Relaxed point defects in Ca3Mg2Cu2P4 (P-3m1)

Each is one defect in a periodic cell, named by the atoms that it adds and removes. Nearby atoms may have rearranged, and its site needn't be the most stable one. Unless it was free, the lattice is the bulk crystal's, which may come from another functional.

One interstitial H atom (Ca21Cu14HMg14P28, charge +1), relaxed in HSE06:
78
Lattice="8.2085 7.1088 0 -2.0521 10.6631 0 0 0 14.8267" pbc="T T T"
H -0.001 2.372 0.515
Cu 4.135 4.745 1.94
P 2.063 5.924 1.943
P 6.172 5.92 1.943
Cu 2.064 8.285 1.934
P 0.001 9.472 1.939
P 4.103 9.485 1.94
Cu 4.092 11.849 1.941
P 2.053 13.043 1.941
P 6.149 13.023 1.939
Cu 6.172 15.369 1.941
P 0.005 2.37 1.97
Cu 0.011 4.772 1.995
Cu 6.132 8.267 1.995
Cu 0.048 11.818 1.984
Ca 2.133 3.593 3.902
Ca 0.012 7.124 3.898
Ca 4.093 7.103 3.899
Ca 2.066 10.649 3.9
Ca 6.087 10.703 3.903
Ca 4.11 14.216 3.896
Ca 6.165 17.685 3.903
P 0.003 4.732 5.631
P 6.165 8.296 5.634
P -0.007 11.85 5.635
P 4.113 4.744 5.683
P 2.053 8.293 5.678
P 4.097 11.85 5.684
P 6.16 15.394 5.683
Mg -0.001 2.37 6.464
Mg 2.047 5.923 6.486
Mg 6.161 5.93 6.489
Mg 0.002 9.483 6.489
Mg 4.107 9.473 6.487
Mg 2.042 13.032 6.489
Mg 6.16 13.025 6.489
Mg 0.003 4.732 8.338
Mg 2.054 8.293 8.347
Mg 6.163 8.296 8.338
Mg -0.003 11.85 8.339
Mg 4.107 4.742 8.35
Mg 4.103 11.847 8.351
Mg 6.16 15.399 8.351
P -0.001 2.368 9.14
P 2.046 5.92 9.148
P -0.001 9.485 9.15
P 4.109 9.475 9.148
P 2.045 13.032 9.15
P 6.161 13.026 9.15
P 6.16 5.93 9.15
Ca 2.037 3.552 10.941
Ca -0.004 7.111 10.934
Ca 4.098 7.111 10.933
Ca 8.204 7.119 10.941
Ca 2.047 10.663 10.934
Ca 6.16 10.658 10.94
Ca 4.099 14.219 10.93
Cu -0.013 2.378 12.934
P -0.002 4.732 12.918
P 4.105 4.742 12.872
Cu 2.04 5.936 12.869
Cu 6.142 5.933 12.867
P 2.049 8.293 12.874
P 6.158 8.297 12.916
Cu -0.007 9.485 12.871
Cu 4.089 9.483 12.868
P 4.096 11.85 12.871
P -0.01 11.852 12.92
Cu 2.04 13.038 12.868
Cu 6.147 13.042 12.867
P 6.154 15.398 12.873
Ca 2.135 3.604 14.798
Ca 0.006 7.101 14.812
Ca 4.108 7.116 14.813
Ca 2.045 10.66 14.81
Ca 6.07 10.711 14.799
Ca 4.104 14.217 14.807
Ca 6.157 17.674 14.798

One interstitial H atom (Ca21Cu14HMg14P28, atomic moments summing to 0.7 μB), loosely relaxed in HSE06:
78
Lattice="8.2085 7.1088 0 -2.0521 10.6631 0 0 0 14.8267" pbc="T T T"
H -0.013 4.739 0.255
Cu -0.001 4.742 1.903
P 6.163 5.922 1.938
Cu 6.149 8.302 1.949
P 0.009 9.465 1.936
P 4.116 9.485 1.937
P 2.043 13.031 1.941
P 0.002 2.315 2.049
Cu 4.107 4.736 1.954
P 2.1 5.945 2.046
Cu 2.055 8.301 1.954
Cu 0 11.851 1.952
Cu 4.095 11.853 1.958
P 6.116 13.057 2.044
Cu 6.159 15.413 1.952
Ca 2.023 3.572 3.92
Ca 0.003 7.071 3.916
Ca 4.113 7.114 3.924
Ca -2.045 10.656 3.926
Ca 2.055 10.663 3.914
Ca 6.19 10.683 3.918
Ca 4.101 14.22 3.928
P 0.001 4.74 5.721
P 4.108 4.738 5.687
P 2.053 8.298 5.681
P 6.154 8.294 5.687
P 0.004 11.847 5.683
P 4.102 11.846 5.683
P 6.158 15.407 5.688
Mg 0 2.365 6.495
Mg 2.056 5.929 6.494
Mg 6.156 5.926 6.493
Mg 0.001 9.478 6.487
Mg 4.103 9.482 6.486
Mg 2.05 13.033 6.487
Mg 6.151 13.036 6.496
Mg 4.113 4.74 8.343
Mg 2.059 8.299 8.34
Mg 6.156 8.291 8.344
Mg 0.004 11.843 8.341
Mg 4.102 11.849 8.341
Mg 6.157 15.409 8.344
Mg 0.003 4.741 8.372
P 0.001 2.354 9.139
P 2.069 5.934 9.138
P 0.005 9.48 9.149
P 4.102 9.482 9.149
P 2.053 13.03 9.148
P 6.142 13.043 9.142
P 6.157 5.926 9.157
Ca 2.06 3.551 10.891
Ca 0 7.122 10.89
Ca 4.111 7.125 10.93
Ca -2.049 10.652 10.929
Ca 2.049 10.666 10.946
Ca 6.145 10.661 10.89
Ca 4.083 14.224 10.929
P 0.003 4.741 12.57
Cu -0.003 2.379 12.795
Cu 2.043 5.928 12.799
Cu 6.154 13.032 12.797
P 4.096 4.748 12.886
Cu 6.154 5.928 12.889
P 2.056 8.292 12.894
P 6.163 8.301 12.887
Cu -0.004 9.46 12.908
Cu 4.117 9.493 12.909
P -0.01 11.847 12.885
P 4.101 11.856 12.893
Cu 2.028 13.047 12.91
P 6.154 15.397 12.882
Ca 0.004 0.015 14.814
Ca 1.931 3.626 14.81
Ca -0.002 6.974 14.808
Ca 4.093 7.106 14.817
Ca 2.052 10.663 14.818
Ca 6.269 10.737 14.81
Ca 4.113 14.209 14.816

One interstitial H atom (Ca21Cu14HMg14P28, charge -1), loosely relaxed in HSE06:
78
Lattice="8.2085 7.1088 0 -2.0521 10.6631 0 0 0 14.8267" pbc="T T T"
Ca 0.004 0.014 0.01
Ca 1.934 3.624 0.004
Ca -0.001 6.979 0.005
Ca 4.092 7.107 0.013
Ca 2.051 10.663 0.014
Ca 6.265 10.734 0.005
Ca 4.112 14.21 0.012
H -0.013 4.743 0.26
Cu 0.007 4.731 1.898
P 6.158 5.925 1.939
Cu 6.16 8.29 1.947
P 0.006 9.469 1.937
P 4.113 9.49 1.935
Cu 0.01 11.84 1.949
P 2.039 13.036 1.941
Cu 4.115 4.725 1.953
P 2.095 5.946 2.047
Cu 2.066 8.29 1.953
Cu 4.106 11.842 1.956
P 6.113 13.061 2.049
Cu 6.17 15.402 1.952
P 0 2.324 2.05
Ca 2.021 3.572 3.884
Ca 0.003 7.072 3.883
Ca 4.115 7.114 3.89
Ca -2.045 10.655 3.892
Ca 2.055 10.663 3.879
Ca 6.19 10.682 3.884
Ca 4.099 14.221 3.895
P 0 4.741 5.72
P 4.108 4.739 5.688
P 2.053 8.299 5.681
P 6.154 8.294 5.687
P 0.004 11.847 5.682
P 4.101 11.847 5.683
P 6.157 15.408 5.688
Mg -0.001 2.366 6.485
Mg 2.055 5.929 6.485
Mg 6.155 5.926 6.485
Mg 0.001 9.478 6.478
Mg 4.103 9.482 6.477
Mg 2.049 13.033 6.477
Mg 6.15 13.036 6.486
Mg 4.113 4.74 8.341
Mg 2.059 8.299 8.338
Mg 6.156 8.292 8.342
Mg 0.004 11.843 8.339
Mg 4.102 11.849 8.339
Mg 6.157 15.409 8.343
Mg 0.003 4.741 8.371
P 0.001 2.354 9.138
P 2.069 5.935 9.138
P 0.005 9.48 9.15
P 2.053 13.03 9.148
P 6.141 13.043 9.141
P 6.157 5.926 9.158
P 4.102 9.482 9.15
Ca 2.06 3.551 10.908
Ca 0 7.122 10.908
Ca 4.111 7.125 10.947
Ca -2.05 10.652 10.946
Ca 6.144 10.662 10.908
Ca 4.084 14.224 10.947
Ca 2.049 10.666 10.964
P 0.004 4.739 12.573
Cu -0.007 2.385 12.804
Cu 2.038 5.933 12.81
Cu 6.15 13.038 12.81
P 4.098 4.747 12.879
Cu 6.149 5.934 12.899
P 2.057 8.291 12.888
P 6.165 8.3 12.883
Cu -0.009 9.468 12.915
Cu 4.11 9.497 12.917
P -0.009 11.845 12.877
P 4.102 11.854 12.888
Cu 2.023 13.053 12.917
P 6.155 15.395 12.877
